Relaxed surfaces of Pt13Au3Zr4 (P-3m1)

Miller indices refer to the conventional cell with roughly a = 5.7 Å, c = 23.2 Å. A slab's termination, or an adsorbate's site, needn't be the most stable one. Unless it was free, the lattice is the bulk crystal's, which may come from another functional.

A (0001) slab (6 Au, 26 Pt and 8 Zr atoms), relaxed in RPBE:
40
Lattice="5.7703 0 0 -2.8852 4.9972 0 0 0 36.2086" pbc="T T F"
Au 1.431 0.826 7.468
Au 4.339 0.826 7.468
Au 2.885 3.344 7.468
Pt 0 3.331 7.552
Pt -1.432 2.505 9.932
Pt 1.432 2.505 9.932
Pt 0 4.985 9.932
Zr 0 0 9.951
Pt 0 1.691 12.246
Zr 2.885 1.666 12.175
Pt -1.42 4.152 12.246
Pt 1.42 4.152 12.246
Zr 0 0 14.532
Pt 2.885 0.006 14.603
Pt 1.448 2.495 14.603
Pt 4.322 2.495 14.603
Pt 1.442 0.833 16.936
Pt 4.328 0.833 16.936
Zr 0 3.331 16.933
Pt 2.885 3.332 16.936
Pt 0 1.666 19.273
Zr 2.885 1.666 19.276
Pt -1.443 4.164 19.273
Pt 1.443 4.164 19.273
Pt -1.437 2.502 21.606
Pt 1.437 2.502 21.606
Pt 0 4.991 21.606
Zr 0 0 21.676
Pt 1.465 0.846 23.963
Pt 4.306 0.846 23.963
Zr 0 3.331 24.034
Pt 2.885 3.306 23.963
Zr 0 0 26.257
Pt 2.885 0.012 26.276
Pt 1.453 2.493 26.276
Pt 4.317 2.493 26.276
Au 0 1.653 28.741
Pt 2.885 1.666 28.657
Au -1.454 4.171 28.741
Au 1.454 4.171 28.741

A (0001) slab with H added as an adsorbate (6 Au, 1 H, 26 Pt and 8 Zr atoms), relaxed in RPBE with the first 32 atoms held:
41
Lattice="5.7703 0 0 -2.8852 4.9972 0 0 0 36.2086" pbc="T T F"
Au 1.431 0.826 6.218
Au 4.339 0.826 6.218
Au 2.885 3.344 6.218
Pt 0 3.331 6.302
Zr 0 0 8.701
Pt -1.432 2.505 8.682
Pt 1.432 2.505 8.682
Pt 0 4.985 8.682
Zr 2.885 1.666 10.925
Pt 0 1.691 10.996
Pt -1.42 4.152 10.996
Pt 1.42 4.152 10.996
Zr 0 0 13.282
Pt 2.885 0.006 13.353
Pt 1.448 2.495 13.353
Pt 4.322 2.495 13.353
Pt 1.442 0.833 15.686
Pt 4.328 0.833 15.686
Zr 0 3.331 15.683
Pt 2.885 3.332 15.686
Pt 0 1.666 18.023
Zr 2.885 1.666 18.026
Pt -1.443 4.164 18.023
Pt 1.443 4.164 18.023
Zr 0 0 20.426
Pt -1.437 2.502 20.356
Pt 1.437 2.502 20.356
Pt 0 4.991 20.356
Pt 1.465 0.846 22.713
Pt 4.306 0.846 22.713
Pt 2.885 3.306 22.713
Zr 0 3.331 22.784
Pt -1.437 2.502 25.043
Pt 1.431 2.502 25.044
Pt -0.003 4.985 25.044
Zr 2.882 4.995 25.006
Au -0.006 1.645 27.493
Pt 2.879 1.662 27.493
Au -1.463 4.17 27.493
Au 1.452 4.17 27.493
H 2.879 1.662 29.044

A (0001) slab with OH added as an adsorbate (6 Au, 1 H, 1 O, 26 Pt and 8 Zr atoms), relaxed in RPBE with the first 32 atoms held:
42
Lattice="5.7703 0 0 -2.8852 4.9972 0 0 0 36.2086" pbc="T T F"
Au 1.431 0.826 6.218
Au 4.339 0.826 6.218
Au 2.885 3.344 6.218
Pt 0 3.331 6.302
Zr 0 0 8.701
Pt -1.432 2.505 8.682
Pt 1.432 2.505 8.682
Pt 0 4.985 8.682
Zr 2.885 1.666 10.925
Pt 0 1.691 10.996
Pt -1.42 4.152 10.996
Pt 1.42 4.152 10.996
Zr 0 0 13.282
Pt 2.885 0.006 13.353
Pt 1.448 2.495 13.353
Pt 4.322 2.495 13.353
Pt 1.442 0.833 15.686
Pt 4.328 0.833 15.686
Zr 0 3.331 15.683
Pt 2.885 3.332 15.686
Pt 0 1.666 18.023
Zr 2.885 1.666 18.026
Pt -1.443 4.164 18.023
Pt 1.443 4.164 18.023
Zr 0 0 20.426
Pt -1.437 2.502 20.356
Pt 1.437 2.502 20.356
Pt 0 4.991 20.356
Pt 1.465 0.846 22.713
Pt 4.306 0.846 22.713
Pt 2.885 3.306 22.713
Zr 0 3.331 22.784
Pt -1.44 2.498 25.049
Pt 1.438 2.495 25.049
Zr 2.885 4.99 24.991
Pt 0.001 4.996 25.051
Au -0.001 1.679 27.452
Pt 2.886 1.738 27.536
Au -1.454 4.219 27.462
Au 1.451 4.215 27.458
O 2.907 1.639 29.545
H 2.815 2.55 29.877
